Relaxed structures: GaAs0.5Sb0.5/In0.5Al0.0625Ga0.4375As on AlP0.375Sb0.625(001)

Each layer is strained to the substrate's lattice, and an alloy is one quasirandom cell.

Bulk GaAs0.5Sb0.5, strained in its (001) plane (8 As, 16 Ga and 8 Sb atoms), relaxed in r2SCAN+rVV10:
32
Lattice="8.3467 0 0 0 8.3467 0 0 0 11.7092" pbc="T T T"
Ga 8.239 4.064 0.738
Ga 8.337 0.09 0.835
Ga 4.299 4.173 0.839
Ga 4.173 0.008 0.932
As 2.051 0.038 2.25
As 6.287 0.025 2.248
Sb 2.064 4.153 2.238
As 6.302 4.143 2.256
Ga 6.354 6.266 3.574
Ga 2.082 1.992 3.747
Ga 6.271 2.075 3.658
Ga 1.975 6.372 3.658
As 4.206 2.044 5.064
As 8.321 2.058 5.069
Sb 4.192 6.283 5.082
As 8.31 6.296 5.067
Ga 8.339 4.174 6.382
Ga 8.255 0.009 6.484
Ga 4.174 4.048 6.481
Ga 4.282 0.108 6.584
Sb 2.064 0.034 8.008
As 6.301 0.046 7.989
Sb 2.051 4.132 7.999
Sb 6.29 4.147 7.999
Ga 6.265 6.381 9.399
Ga 6.364 1.983 9.513
Ga 2.092 6.255 9.513
Ga 1.965 2.083 9.627
As 8.301 2.046 11.039
Sb 4.2 2.059 11.027
Sb 4.215 6.294 11.027
Sb 8.314 6.282 11.02

Bulk In0.5Al0.0625Ga0.4375As, strained in its (001) plane (1 Al, 16 As, 7 Ga and 8 In atoms), relaxed in r2SCAN+rVV10:
32
Lattice="8.3467 0 0 0 8.3467 0 0 0 11.6633" pbc="T T T"
In 0.037 4.211 0.671
Ga 4.132 4.212 0.674
In 0.044 8.305 0.677
In 4.135 8.309 0.682
As 6.151 4.175 2.065
As 6.265 0.004 2.186
As 2.193 4.279 2.188
As 2.089 8.237 2.308
In 2.122 2.121 3.702
In 6.218 2.128 3.696
Ga 2.126 6.219 3.703
In 6.224 6.223 3.691
As 0.104 6.152 5.103
As 8.343 2.194 5.214
As 4.071 6.257 5.215
As 4.169 2.083 5.326
Ga 0.036 4.208 6.601
Ga 4.143 4.202 6.614
In 0.031 8.313 6.611
Ga 4.135 8.312 6.628
As 6.264 4.283 7.914
As 2.09 4.176 8.018
As 6.152 8.242 8.022
As 2.189 0.003 8.125
Ga 2.124 2.124 9.436
In 6.225 2.124 9.424
Ga 2.121 6.228 9.424
Al 6.228 6.227 9.413
As 8.345 6.26 10.704
As 0.109 2.084 10.821
As 4.174 6.155 10.82
As 4.065 2.191 10.936

A superlattice of the two layers (1 Al, 38 As, 33 Ga, 14 In and 10 Sb atoms), relaxed in r2SCAN:
96
Lattice="8.3467 0 0 0 8.3467 0 0 0 35.0644" pbc="T T T"
Ga 0.007 0.01 0.826
Ga 8.286 4.166 0.802
Ga 4.241 4.193 0.852
Ga 4.164 8.329 0.893
As 2.061 0.015 2.249
As 6.283 4.178 2.234
As 6.282 8.335 2.214
Sb 2.07 4.166 2.318
Ga 6.272 2.072 3.609
Ga 6.333 6.266 3.585
Ga 1.99 6.388 3.702
Ga 2.079 1.969 3.75
As 4.215 2.036 5.051
As 8.308 2.05 5.054
Sb 4.197 6.289 5.119
As 8.3 6.3 5.07
Ga 8.335 4.169 6.374
Ga 8.247 0.01 6.482
Ga 4.176 4.036 6.484
Ga 4.287 0.117 6.594
Sb 2.059 0.04 8.006
As 6.303 0.05 7.991
Sb 2.046 4.129 7.998
Sb 6.293 4.145 8.001
Ga 6.266 6.386 9.396
Ga 6.367 1.981 9.512
Ga 2.088 6.259 9.514
Ga 1.962 2.082 9.632
As 8.297 2.038 11.038
Sb 4.205 2.056 11.019
Sb 4.219 6.303 11.024
Sb 8.307 6.295 11.027
Ga 8.227 4.06 12.428
Ga 4.314 4.172 12.531
Ga 4.177 0.015 12.648
Ga 8.337 0.101 12.572
Sb 2.064 4.151 13.887
As 6.274 0.042 13.991
As 2.069 0.05 13.976
As 6.305 4.135 13.964
Ga 1.984 6.343 15.325
Ga 6.354 6.258 15.281
Ga 2.104 2.038 15.445
Ga 6.252 2.094 15.427
As 8.333 6.28 16.724
As 0.011 2.068 16.761
As 4.167 2.15 16.839
Sb 4.179 6.207 16.757
Ga 4.151 4.115 18.326
In 0.024 4.183 18.3
In 0.006 8.334 18.345
In 4.175 0.062 18.421
As 6.161 4.153 19.734
As 2.188 4.237 19.822
As 6.286 0.016 19.922
As 2.071 8.256 19.964
Ga 2.131 6.207 21.334
In 2.105 2.117 21.389
In 6.236 2.144 21.407
In 6.223 6.202 21.364
As 0.114 6.141 22.759
As 0.003 2.196 22.923
As 4.064 6.249 22.873
As 4.163 2.082 23
Ga 0.042 4.216 24.285
Ga 4.139 4.201 24.285
In 0.032 8.297 24.284
Ga 4.132 8.306 24.295
As 6.261 4.284 25.588
As 2.094 4.179 25.692
As 6.148 8.237 25.696
As 2.19 8.346 25.799
Ga 2.126 2.128 27.106
In 6.224 2.124 27.102
Ga 2.122 6.224 27.095
Al 6.224 6.223 27.088
As 0.001 6.253 28.37
As 0.113 2.088 28.492
As 4.169 6.144 28.493
As 4.06 2.201 28.618
In 0.036 4.214 30.013
Ga 4.124 4.221 30.038
In 0.064 8.301 29.997
In 4.118 8.302 29.998
As 6.16 4.184 31.42
As 6.263 8.342 31.459
As 2.173 4.294 31.561
As 2.093 8.224 31.648
In 2.116 2.108 33.035
In 6.223 2.089 32.989
In 6.247 6.263 33.013
Ga 2.104 6.237 33.096
As 8.325 2.089 34.538
As 0.068 6.254 34.514
As 4.11 6.269 34.55
As 4.189 2.079 34.626
